Relaxed structures from a DFT study of these cases:
- a Si dangling bond (backed by three Si, a model of the Pb1 centre) with B in place of the Si near the interface of SiO2 on Si(001)
- a Si dangling bond (backed by three Si, a model of the Pb1 centre) near the interface of SiO2 on Si(001)

They can include metastable forms and reference structures, such as a clean host or a free molecule. Learned potentials proposed many of the starting structures, and made any amorphous part.

A periodic cell (BH5O86Si165, charge +2), relaxed in r2SCAN:
257
Lattice="12.1738 0 0 0 12.1738 0 -0.3008 0.1299 29.8115" pbc="T T T"
O 0.985 8.327 0.004
O 5.994 6.122 0.124
Si 9.236 11.194 0.247
O 3.86 1.344 0.263
Si 2.486 8.938 0.384
Si 2.294 0.916 0.535
O 10.354 10.047 0.51
Si 4.514 5.553 0.616
Si 11.739 7.677 0.602
Si 5.357 1.874 0.68
Si 11.91 3.905 0.701
Si 7.486 6.699 0.652
Si 9.55 3.279 0.856
O 9.894 0.266 1.054
B 7.406 10.653 1.095
Si 2.351 10.97 1.699
Si 3.545 7.336 1.836
Si 6.208 12.108 1.837
Si 1.129 2.443 1.94
Si 7.202 8.758 1.853
Si 10.915 9.421 1.93
Si 8.422 4.996 2
Si 12.116 5.863 1.975
Si 4.86 3.711 2.053
Si 9.676 1.398 2.212
Si 4.233 11.54 3.111
Si 1.779 6.64 3.245
Si 5.368 8.049 3.202
Si 0.533 10.409 3.151
Si 2.949 3.135 3.292
Si 9.049 9.109 3.332
Si 7.829 0.668 3.424
Si 11.598 1.791 3.441
Si 6.667 4.295 3.39
Si 10.257 5.548 3.367
Si 3.587 1.207 4.537
Si 1.141 8.549 4.548
Si 6.008 6.197 4.616
Si 4.771 9.803 4.633
Si 10.889 3.681 4.694
Si 2.376 4.908 4.713
Si 8.476 10.968 4.692
Si -0.029 12.111 4.713
Si 7.209 2.476 4.767
Si 9.646 7.333 4.75
Si 1.808 0.602 5.995
Si 5.346 1.838 6.014
Si 0.536 4.305 6.041
Si 4.219 5.535 6.016
Si 11.524 7.971 6.004
Si 2.947 9.157 5.97
Si 6.613 10.368 6.01
Si 9.074 3.06 6.064
Si 7.806 6.728 6.054
Si 10.29 11.563 6.057
Si 9.685 1.233 7.405
Si 1.162 2.445 7.357
Si 4.787 3.68 7.374
Si 8.433 4.892 7.406
Si -0.068 6.136 7.386
Si 3.58 7.35 7.374
Si 7.218 8.558 7.41
Si 10.898 9.753 7.419
Si 2.377 10.967 7.38
Si 6.004 12.199 7.379
Si 7.835 0.639 8.735
Si 11.513 1.859 8.741
Si 2.972 3.075 8.733
Si 10.28 5.513 8.741
Si 1.765 6.723 8.739
Si 4.186 11.577 8.746
Si 6.612 4.267 8.755
Si 5.401 7.934 8.766
Si 9.055 9.144 8.769
Si 0.546 10.393 8.756
Si -0.061 0.052 10.115
Si 3.576 1.246 10.096
Si 7.242 2.457 10.118
Si 10.91 3.69 10.106
Si 2.377 4.893 10.105
Si 5.997 6.088 10.13
Si 9.645 7.301 10.125
Si 1.14 8.545 10.087
Si 4.798 9.765 10.115
Si 8.449 10.997 10.1
Si 2.958 9.133 11.448
Si 1.754 0.66 11.483
Si 5.403 1.845 11.451
Si 9.077 3.099 11.466
Si 0.582 4.271 11.475
Si 4.183 5.486 11.517
Si 7.83 6.674 11.509
Si 11.49 7.921 11.452
Si 6.618 10.398 11.464
Si 10.266 11.63 11.454
Si 9.691 1.296 12.827
Si -0.022 6.1 12.804
Si 3.545 7.337 12.848
Si 7.195 8.546 12.781
Si 10.844 9.766 12.754
Si 2.343 10.96 12.77
Si 6.008 12.224 12.834
Si 1.198 2.479 12.898
Si 4.815 3.635 12.856
Si 8.457 4.859 12.917
Si 9 9.202 14.122
Si 0.499 10.324 14.1
Si 4.145 11.552 14.139
Si 7.838 0.749 14.169
Si 11.506 1.902 14.217
Si 10.376 5.502 14.196
Si 5.386 7.974 14.178
Si 3.062 3.006 14.297
Si 6.597 4.22 14.287
Si 1.75 6.684 14.261
Si 9.732 7.4 15.42
Si 8.374 11.062 15.439
Si -0.095 12.155 15.429
Si 5.989 6.155 15.493
Si 4.781 9.782 15.549
Si 3.603 1.098 15.641
Si 2.522 4.883 15.615
Si 1.055 8.536 15.55
Si 10.943 3.708 15.651
Si 7.16 2.389 15.763
Si 7.961 6.593 16.674
Si 10.282 11.44 16.737
Si 1.78 0.108 16.825
Si 2.833 9.348 16.836
Si 6.445 10.932 16.796
Si 8.907 3.55 16.907
Si 11.251 8.456 16.911
Si 5.545 1.053 17.023
Si 0.701 4.32 16.959
Si 4.327 5.567 17.036
O 8.314 5.067 17.13
O 10.746 9.956 17.253
O 2.324 10.817 17.322
O 0.414 5.786 17.605
H 4.816 4.332 17.719
H 10.034 0.146 17.908
O 7.862 7.633 17.917
O 1.272 0.771 18.217
O 1.054 3.353 18.222
O 3.075 8.411 18.163
O 6.901 10.162 18.179
O 9.246 3.093 18.437
O 11.335 7.828 18.406
Si 4.155 7.297 18.674
Si 7.041 8.682 18.835
Si 11.726 6.332 18.864
O 10.398 5.439 19
O 5.547 8.081 18.957
Si 1.592 2.091 19.084
Si 4.617 1.344 19.236
O 3.206 2.189 19.261
Si 9.684 4.129 19.624
O 4.333 12.011 19.803
O 3.721 6.711 20.14
O 5.65 2.123 20.205
O 0.448 6.336 20.183
O 7.846 8.821 20.218
O 8.401 4.631 20.434
O 0.792 1.966 20.481
O 10.766 3.387 20.523
H 2.133 11.011 20.58
O 6.07 5.717 20.793
O 8.03 1.486 21.125
H 2.427 7.973 21.132
Si 3.464 11.378 21.053
O 10.603 0.853 21.207
Si 11.545 2.179 21.233
O 8.712 11.151 21.157
Si 4.705 6.343 21.403
Si 6.571 2.033 21.539
Si 7.273 4.928 21.53
Si 8.124 9.7 21.556
Si 9.114 0.434 21.71
Si 0.551 6.938 21.681
O 4.204 10.075 21.66
O 1.742 8.019 21.805
O 11.33 7.661 22.039
O 6.728 3.528 22.137
O 3.364 0.336 22.207
O 5.065 7.688 22.207
O 3.997 5.226 22.324
O 6.716 9.815 22.326
O 9.196 9.027 22.535
O 5.875 1.072 22.65
Si 5.229 9.25 22.588
O 0.757 5.664 22.655
O 11.789 2.647 22.76
O 7.793 5.857 22.751
Si 4.346 1.126 23.214
O 3.895 2.67 23.169
O 9.958 4.546 23.212
Si 10.408 8.235 23.222
O 9.009 0.504 23.33
Si 3.866 4.216 23.585
Si 10.99 3.497 23.885
Si 8.963 5.653 23.851
O 9.772 7.025 24.101
Si 1.064 5.293 24.189
O 11.305 9.146 24.224
O 4.966 9.428 24.186
O 2.444 4.482 24.292
O 11.303 0.234 24.476
Si 9.848 0.913 24.645
O 4.259 0.44 24.685
O 5.035 4.496 24.68
O 10.086 2.506 24.785
O -0.107 4.324 24.766
O 1.147 6.657 25.04
O 1.707 11.986 24.974
O 4.794 7.042 25.108
O 8.374 5.132 25.254
Si 5.429 8.492 25.429
O 7.058 8.464 25.572
Si 0.23 12.149 25.615
Si 4.937 5.616 25.844
Si 11.178 9.38 25.831
Si 3.1 12.272 25.761
O 9.129 0.411 25.99
O 9.58 9.443 26.074
O -0.239 10.745 26.314
Si 1.109 7.376 26.481
O 2.249 8.527 26.514
O 0.326 1.31 26.579
O 11.851 8.132 26.641
Si 8.058 9.267 26.571
O 2.929 1.399 26.728
Si 7.74 5.094 26.726
O 7.397 10.741 26.744
O 3.325 11.008 26.743
O 3.666 5.261 26.759
O 6.264 5.748 26.751
O 4.821 8.955 26.866
O 7.471 3.571 27.176
Si 3.334 9.474 27.241
Si 8.206 12.067 27.192
Si 1.575 1.931 27.444
O 1.756 3.551 27.626
O 1.377 6.215 27.608
O 7.201 1.049 27.684
Si 2.474 5.015 27.802
O 8.725 5.889 27.75
O 8.167 8.494 27.991
Si 7.28 2.51 28.359
O 9.078 11.644 28.483
Si 8.745 7.183 28.751
O 3.05 9.377 28.845
O 1.313 1.218 28.887
H -0.143 4.277 29.112
O 5.899 2.619 29.226
O 8.555 2.744 29.33
O 3.177 5.167 29.269
O 10.278 7.43 29.301

A periodic cell (BH5O86Si165), relaxed in r2SCAN:
257
Lattice="12.1738 0 0 0 12.1738 0 -0.3008 0.1299 29.8115" pbc="T T T"
O 5.991 6.126 0.12
O 3.853 1.34 0.244
Si 9.216 11.2 0.258
Si 2.479 8.94 0.403
Si 2.288 0.905 0.55
O 10.349 10.071 0.513
Si 4.514 5.551 0.636
Si 11.736 7.688 0.616
Si 5.345 1.867 0.692
Si 11.914 3.905 0.713
Si 7.478 6.703 0.668
Si 9.554 3.29 0.863
O 9.861 0.293 1.035
B 7.391 10.648 1.101
Si 2.344 10.967 1.688
Si 3.536 7.334 1.828
Si 6.198 12.108 1.839
Si 1.132 2.435 1.934
Si 7.193 8.759 1.859
Si 10.914 9.429 1.929
Si 8.419 5.002 2.006
Si 12.11 5.871 1.96
Si 4.858 3.706 2.051
Si 9.668 1.409 2.215
Si 4.222 11.545 3.118
Si 1.77 6.643 3.249
Si 5.357 8.051 3.208
Si 0.525 10.42 3.158
Si 2.941 3.143 3.296
Si 9.046 9.122 3.336
Si 7.821 0.678 3.427
Si 11.596 1.792 3.437
Si 6.661 4.301 3.392
Si 10.257 5.558 3.367
Si 3.572 1.214 4.531
Si 1.129 8.551 4.535
Si 6.005 6.204 4.611
Si 4.759 9.807 4.629
Si 10.886 3.686 4.68
Si 2.376 4.918 4.707
Si 9.642 7.34 4.746
Si 8.464 10.975 4.688
Si -0.038 12.117 4.713
Si 7.2 2.486 4.766
Si 1.8 0.611 5.996
Si 5.336 1.841 6.01
Si 0.532 4.309 6.035
Si 4.214 5.544 6.016
Si 11.52 7.977 6.004
Si 2.934 9.159 5.968
Si 6.602 10.373 6.01
Si 9.072 3.066 6.059
Si 7.8 6.735 6.052
Si 10.282 11.567 6.056
Si 9.679 1.238 7.398
Si 1.156 2.456 7.354
Si 4.783 3.689 7.366
Si 8.431 4.898 7.399
Si -0.071 6.139 7.378
Si 3.573 7.357 7.37
Si 7.212 8.562 7.406
Si 10.888 9.757 7.417
Si 2.364 10.971 7.373
Si 5.993 12.203 7.373
Si 7.83 0.643 8.731
Si 11.507 1.863 8.737
Si 2.964 3.086 8.729
Si 10.274 5.521 8.737
Si 1.756 6.731 8.739
Si 4.178 11.579 8.742
Si 6.604 4.274 8.75
Si 5.393 7.942 8.763
Si 9.049 9.147 8.769
Si 0.54 10.397 8.755
Si -0.07 0.057 10.113
Si 3.567 1.253 10.086
Si 7.236 2.463 10.111
Si 10.905 3.697 10.102
Si 2.375 4.903 10.106
Si 5.992 6.096 10.128
Si 9.642 7.304 10.13
Si 1.13 8.551 10.091
Si 4.789 9.77 10.114
Si 8.439 11.001 10.098
Si 5.395 1.849 11.445
Si 2.954 9.139 11.444
Si 1.751 0.665 11.479
Si 9.068 3.106 11.463
Si 0.572 4.281 11.471
Si 4.173 5.498 11.516
Si 7.82 6.68 11.506
Si 11.483 7.927 11.455
Si 6.614 10.399 11.461
Si 10.263 11.63 11.455
Si 9.683 1.301 12.822
Si -0.029 6.105 12.813
Si 7.191 8.551 12.788
Si 10.835 9.769 12.768
Si 2.336 10.964 12.77
Si 5.998 12.227 12.829
Si 1.189 2.486 12.892
Si 4.81 3.642 12.85
Si 8.451 4.866 12.919
Si 3.536 7.348 12.857
Si 8.993 9.2 14.122
Si 0.503 10.326 14.093
Si 4.143 11.556 14.136
Si 7.832 0.751 14.164
Si 11.499 1.904 14.215
Si 10.36 5.512 14.192
Si 5.378 7.98 14.17
Si 3.053 3.014 14.289
Si 6.583 4.228 14.282
Si 1.74 6.697 14.257
Si 9.722 7.404 15.441
Si 8.371 11.068 15.441
Si -0.097 12.155 15.425
Si 5.983 6.166 15.497
Si 3.593 1.105 15.634
Si 10.931 3.712 15.646
Si 2.507 4.89 15.611
Si 1.053 8.547 15.567
Si 4.777 9.785 15.556
Si 7.155 2.396 15.755
Si 7.948 6.593 16.663
Si 10.283 11.439 16.728
Si 1.777 0.109 16.818
Si 2.833 9.358 16.826
Si 6.443 10.931 16.786
Si 8.897 3.556 16.898
Si 0.689 4.32 16.945
Si 11.251 8.461 16.897
Si 5.54 1.053 17.008
Si 4.311 5.576 17.024
O 8.304 5.069 17.147
O 10.736 9.958 17.266
O 2.326 10.827 17.332
O 0.406 5.78 17.61
H 4.801 4.353 17.73
H 10.037 0.152 17.897
O 7.849 7.627 17.924
O 1.267 0.77 18.218
O 1.046 3.355 18.218
O 3.07 8.428 18.171
O 6.89 10.163 18.182
O 9.242 3.098 18.436
O 11.34 7.838 18.406
Si 4.145 7.304 18.661
Si 7.031 8.681 18.827
Si 11.718 6.342 18.855
O 10.388 5.454 19.015
O 5.538 8.081 18.977
Si 1.585 2.094 19.073
Si 4.614 1.348 19.216
O 3.198 2.188 19.268
Si 9.674 4.137 19.614
O 4.337 12.019 19.807
O 3.71 6.715 20.135
O 5.642 2.128 20.201
O 0.437 6.337 20.183
O 7.836 8.824 20.218
O 8.393 4.63 20.439
O 0.782 1.972 20.476
O 10.749 3.394 20.527
H 2.131 11.013 20.574
O 6.061 5.721 20.797
Si 3.462 11.387 21.046
O 8.019 1.486 21.131
H 2.412 7.969 21.109
O 10.595 0.859 21.209
Si 11.537 2.188 21.225
O 8.707 11.153 21.163
Si 4.694 6.351 21.393
Si 6.557 2.036 21.533
Si 7.264 4.929 21.53
Si 8.115 9.7 21.55
Si 9.108 0.437 21.712
Si 0.543 6.941 21.674
O 4.198 10.087 21.667
O 1.741 8.016 21.798
O 11.327 7.671 22.042
O 6.716 3.529 22.137
O 3.349 0.343 22.204
O 5.054 7.694 22.204
O 3.988 5.234 22.32
O 6.71 9.818 22.328
O 9.187 9.026 22.534
O 5.862 1.075 22.647
Si 5.221 9.255 22.587
O 0.746 5.672 22.657
O 11.783 2.653 22.755
O 7.782 5.855 22.756
Si 4.333 1.13 23.21
O 3.886 2.676 23.169
O 9.948 4.547 23.217
Si 10.398 8.237 23.223
O 9.005 0.506 23.333
Si 3.859 4.224 23.58
Si 10.985 3.499 23.883
Si 8.952 5.652 23.857
O 9.763 7.025 24.099
Si 1.056 5.301 24.19
O 11.291 9.15 24.227
O 4.959 9.431 24.185
O 2.435 4.488 24.285
O 11.303 0.237 24.476
Si 9.845 0.913 24.648
O 4.248 0.442 24.681
O 5.028 4.505 24.674
O 10.084 2.506 24.784
O -0.114 4.328 24.764
O 1.139 6.662 25.041
O 1.7 11.982 24.974
O 4.783 7.047 25.104
O 8.366 5.135 25.261
Si 5.42 8.496 25.432
O 7.049 8.471 25.572
Si 0.225 12.151 25.621
Si 4.927 5.622 25.844
Si 11.168 9.38 25.836
Si 3.094 12.27 25.764
O 9.132 0.408 25.992
O 9.57 9.441 26.076
O -0.25 10.746 26.314
Si 1.105 7.376 26.488
O 2.244 8.527 26.514
O 0.325 1.312 26.579
O 11.846 8.131 26.638
Si 8.046 9.273 26.579
O 2.923 1.397 26.725
Si 7.732 5.108 26.739
O 3.654 5.261 26.749
O 6.255 5.763 26.743
O 7.389 10.752 26.73
O 3.322 11.003 26.736
O 4.814 8.956 26.866
O 7.453 3.588 27.186
Si 8.199 12.073 27.197
Si 3.326 9.473 27.255
Si 1.574 1.926 27.46
O 1.759 3.548 27.624
O 1.373 6.209 27.604
O 7.203 1.068 27.67
O 8.716 5.913 27.748
Si 2.475 5.012 27.813
O 8.149 8.504 27.996
Si 7.274 2.521 28.373
O 9.059 11.637 28.484
Si 8.737 7.198 28.771
O 3.043 9.379 28.848
O 1.309 1.203 28.887
H -0.159 4.276 29.117
O 5.893 2.613 29.23
O 8.557 2.759 29.327
O 3.185 5.168 29.265
O 10.272 7.454 29.297
O 0.679 8.463 29.802

A periodic cell (BH5O86Si165), relaxed in HSE06:
257
Lattice="12.1738 0 0 0 12.1738 0 -0.3008 0.1299 29.8115" pbc="T T T"
O 0.976 8.338 0.025
O 5.994 6.137 0.151
O 3.858 1.33 0.284
Si 9.222 11.214 0.282
Si 2.474 8.946 0.42
Si 2.292 0.906 0.58
Si 4.515 5.559 0.648
Si 11.73 7.698 0.641
O 10.359 10.099 0.551
Si 5.349 1.862 0.716
Si 7.478 6.712 0.694
Si 11.911 3.91 0.752
Si 9.554 3.305 0.901
O 9.844 0.319 1.047
B 7.395 10.653 1.131
Si 2.345 10.968 1.712
Si 3.535 7.339 1.841
Si 7.197 8.761 1.889
Si 6.198 12.113 1.87
Si 1.133 2.437 1.961
Si 8.419 5.016 2.035
Si 12.107 5.88 1.985
Si 10.916 9.437 1.956
Si 4.858 3.71 2.06
Si 9.663 1.419 2.24
Si 4.222 11.544 3.137
Si 5.354 8.055 3.223
Si 0.53 10.421 3.181
Si 2.944 3.148 3.311
Si 1.772 6.648 3.265
Si 7.821 0.679 3.45
Si 6.657 4.304 3.407
Si 10.258 5.566 3.39
Si 9.047 9.124 3.357
Si 11.597 1.791 3.455
Si 3.573 1.218 4.541
Si 6.004 6.207 4.622
Si 1.132 8.553 4.551
Si 4.758 9.808 4.645
Si 10.887 3.688 4.691
Si 2.377 4.922 4.718
Si 8.465 10.977 4.706
Si -0.038 12.117 4.73
Si 7.199 2.491 4.78
Si 9.644 7.346 4.766
Si 1.802 0.615 6.004
Si 5.335 1.843 6.018
Si 0.532 4.311 6.042
Si 4.214 5.548 6.025
Si 11.522 7.98 6.016
Si 2.935 9.161 5.981
Si 6.602 10.374 6.021
Si 9.071 3.07 6.066
Si 7.798 6.738 6.062
Si 10.282 11.569 6.069
Si 5.992 0.032 7.378
Si 9.678 1.241 7.402
Si 1.156 2.459 7.356
Si 4.782 3.691 7.369
Si 8.431 4.901 7.404
Si -0.07 6.141 7.383
Si 3.573 7.359 7.378
Si 7.211 8.564 7.412
Si 10.889 9.759 7.425
Si 2.364 10.975 7.378
Si 7.829 0.646 8.731
Si 11.507 1.867 8.736
Si 2.964 3.088 8.729
Si 6.604 4.275 8.75
Si 10.274 5.523 8.737
Si 1.756 6.731 8.74
Si 4.178 11.582 8.743
Si 5.393 7.944 8.766
Si 9.049 9.148 8.771
Si 0.54 10.401 8.757
Si -0.072 0.061 10.11
Si 3.566 1.255 10.083
Si 7.235 2.465 10.107
Si 10.904 3.699 10.098
Si 2.374 4.904 10.102
Si 5.991 6.096 10.125
Si 9.641 7.304 10.127
Si 1.129 8.553 10.086
Si 4.788 9.773 10.11
Si 8.439 11.003 10.094
Si 5.394 1.852 11.438
Si 11.482 7.929 11.447
Si 2.952 9.141 11.435
Si 10.262 11.633 11.447
Si 1.749 0.669 11.472
Si 9.067 3.107 11.455
Si 0.571 4.281 11.464
Si 4.172 5.498 11.509
Si 7.819 6.678 11.499
Si 6.613 10.403 11.452
Si 5.999 0.056 12.817
Si 9.681 1.303 12.812
Si 4.806 3.642 12.84
Si -0.031 6.105 12.799
Si 3.534 7.348 12.842
Si 7.19 8.552 12.771
Si 10.835 9.771 12.753
Si 2.333 10.966 12.754
Si 1.188 2.488 12.884
Si 8.448 4.864 12.909
Si 5.378 7.981 14.148
Si 8.991 9.204 14.1
Si 0.502 10.326 14.076
Si 4.141 11.559 14.113
Si 7.829 0.755 14.152
Si 11.497 1.904 14.202
Si 10.359 5.51 14.174
Si 1.739 6.697 14.238
Si 3.051 3.016 14.279
Si 6.579 4.226 14.269
Si 9.719 7.406 15.411
Si 8.372 11.07 15.42
Si -0.098 12.152 15.407
Si 5.98 6.168 15.474
Si 1.055 8.545 15.544
Si 4.775 9.789 15.523
Si 3.59 1.101 15.613
Si 10.927 3.713 15.629
Si 2.503 4.895 15.595
Si 7.146 2.395 15.742
Si 7.946 6.6 16.634
Si 10.284 11.429 16.708
Si 1.778 0.101 16.795
Si 2.839 9.355 16.799
Si 6.439 10.931 16.753
Si 8.888 3.562 16.877
Si 0.688 4.314 16.929
Si 11.251 8.453 16.866
Si 5.531 1.044 16.991
Si 4.311 5.575 16.998
O 8.301 5.075 17.108
O 10.741 9.949 17.232
O 2.331 10.82 17.3
O 0.402 5.761 17.613
H 4.8 4.35 17.697
H 10.041 0.134 17.881
O 7.851 7.636 17.89
O 3.089 8.422 18.135
O 6.878 10.16 18.146
O 1.273 0.756 18.196
O 1.057 3.332 18.181
O 9.218 3.109 18.416
O 11.332 7.825 18.37
Si 4.157 7.301 18.637
Si 11.703 6.337 18.84
Si 7.034 8.685 18.797
Si 1.584 2.08 19.049
O 10.374 5.45 19
O 5.549 8.071 18.951
Si 4.604 1.325 19.21
O 3.196 2.174 19.254
Si 9.662 4.135 19.598
O 4.311 12.008 19.815
O 3.724 6.716 20.113
O 5.644 2.091 20.189
O 0.402 6.343 20.177
O 7.84 8.843 20.183
O 0.769 1.965 20.445
O 8.396 4.629 20.441
O 10.738 3.377 20.493
H 2.115 11.008 20.609
O 6.076 5.735 20.8
H 2.409 7.946 21.069
Si 3.449 11.387 21.067
O 10.587 0.855 21.204
O 8.01 1.467 21.15
Si 11.529 2.182 21.2
O 8.709 11.148 21.176
Si 4.698 6.352 21.378
Si 6.546 2.021 21.528
Si 7.263 4.921 21.527
Si 8.11 9.692 21.533
Si 9.109 0.43 21.723
Si 0.532 6.966 21.656
O 1.723 8.047 21.732
O 4.194 10.097 21.693
O 11.327 7.694 22.047
O 6.7 3.52 22.108
O 3.343 0.348 22.219
O 5.03 7.691 22.203
O 3.995 5.224 22.29
O 6.704 9.795 22.305
O 9.171 9.008 22.515
O 0.76 5.708 22.644
Si 5.218 9.247 22.591
O 5.848 1.083 22.656
O 11.777 2.657 22.725
O 7.775 5.82 22.772
Si 4.323 1.137 23.223
O 3.879 2.682 23.179
O 9.95 4.543 23.221
Si 10.383 8.239 23.22
O 9.025 0.503 23.343
Si 3.863 4.235 23.563
Si 10.997 3.498 23.866
Si 8.953 5.64 23.865
O 9.752 7.02 24.083
Si 1.065 5.319 24.171
O 11.257 9.154 24.234
O 4.979 9.42 24.19
O 2.445 4.516 24.263
O 11.314 0.242 24.5
O 4.238 0.456 24.695
Si 9.858 0.917 24.659
O -0.095 4.33 24.731
O 5.03 4.526 24.652
O 10.106 2.508 24.778
O 1.143 6.667 25.039
O 1.7 11.985 24.998
O 4.781 7.055 25.138
O 8.39 5.133 25.281
Si 5.422 8.502 25.453
O 7.046 8.484 25.609
Si 0.229 12.146 25.646
Si 4.931 5.616 25.844
Si 11.163 9.372 25.844
Si 3.092 12.276 25.782
O 9.143 0.422 26.005
O 9.572 9.428 26.111
O -0.252 10.737 26.319
Si 1.115 7.374 26.486
O 2.247 8.528 26.527
O 0.331 1.296 26.616
O 11.856 8.126 26.632
Si 8.048 9.281 26.611
O 2.923 1.396 26.749
O 6.263 5.749 26.733
O 7.408 10.766 26.749
Si 7.743 5.11 26.752
O 3.67 5.223 26.752
O 3.317 11.008 26.751
O 4.807 8.973 26.878
O 7.466 3.598 27.218
Si 8.218 12.086 27.215
Si 3.319 9.48 27.269
Si 1.578 1.923 27.488
O 1.763 3.544 27.649
O 1.393 6.202 27.591
O 7.23 1.083 27.69
Si 2.489 5.006 27.818
O 8.708 5.931 27.763
O 8.142 8.516 28.028
Si 7.286 2.53 28.402
O 9.064 11.641 28.507
Si 8.733 7.207 28.793
O 1.32 1.209 28.918
O 3.029 9.386 28.861
H -0.165 4.276 29.154
O 5.903 2.596 29.256
O 3.197 5.185 29.266
O 10.262 7.463 29.327
O 8.556 2.788 29.362
